Relaxed structures from a DFT study of a free-standing 1.51 nm diameter [110] nanowire of Ag (Fm-3m); 30 atoms per repeat

They can include metastable forms, forms that only their symmetry keeps from distorting, and reference structures, such as a clean host or a free molecule. Many lattices were held, and may come from another functional.

A wire (30 Ag atoms), relaxed in PBEsol:
30
Lattice="2.9027 0 0 0 25.5 0 0 -12.75 22.0836" pbc="T F F"
Ag 0 5.584 5.229
Ag 1.451 7.994 5.232
Ag 1.451 3.174 5.328
Ag 0 10.401 5.348
Ag 1.451 1.462 7.568
Ag 0 3.91 7.575
Ag 1.451 6.371 7.561
Ag 0 8.82 7.585
Ag 1.451 11.313 7.579
Ag 1.451 -0.08 9.929
Ag 0 2.284 9.874
Ag 1.451 4.735 9.883
Ag 0 7.197 9.88
Ag 1.451 9.659 9.885
Ag 0 12.12 9.85
Ag 0 0.63 12.233
Ag 1.451 3.091 12.199
Ag 0 5.553 12.204
Ag 1.451 8.015 12.201
Ag 0 10.466 12.21
Ag 1.451 12.83 12.155
Ag 1.451 1.437 14.505
Ag 0 3.93 14.499
Ag 1.451 6.379 14.523
Ag 0 8.84 14.509
Ag 1.451 11.288 14.516
Ag 0 2.349 16.735
Ag 1.451 9.576 16.756
Ag 1.451 4.756 16.852
Ag 0 7.166 16.855

A wire (30 Ag atoms), relaxed in r2SCAN:
30
Lattice="2.9027 0 0 0 25.5 0 0 -12.75 22.0836" pbc="T F F"
Ag 0 5.556 5.109
Ag 1.451 8.01 5.115
Ag 1.451 3.104 5.218
Ag 0 10.471 5.25
Ag 1.451 1.369 7.502
Ag 0 3.864 7.51
Ag 1.451 6.368 7.497
Ag 0 8.865 7.521
Ag 1.451 11.418 7.525
Ag 0 12.242 9.837
Ag 1.451 -0.206 9.898
Ag 0 2.209 9.851
Ag 1.451 4.704 9.86
Ag 0 7.211 9.859
Ag 1.451 9.72 9.867
Ag 0 0.508 12.246
Ag 1.451 3.03 12.217
Ag 0 5.539 12.224
Ag 1.451 8.046 12.224
Ag 0 10.541 12.232
Ag 1.451 12.956 12.186
Ag 1.451 1.332 14.559
Ag 0 3.885 14.563
Ag 1.451 6.382 14.587
Ag 0 8.886 14.573
Ag 1.451 11.381 14.582
Ag 0 2.279 16.833
Ag 1.451 9.646 16.865
Ag 1.451 4.74 16.968
Ag 0 7.194 16.975
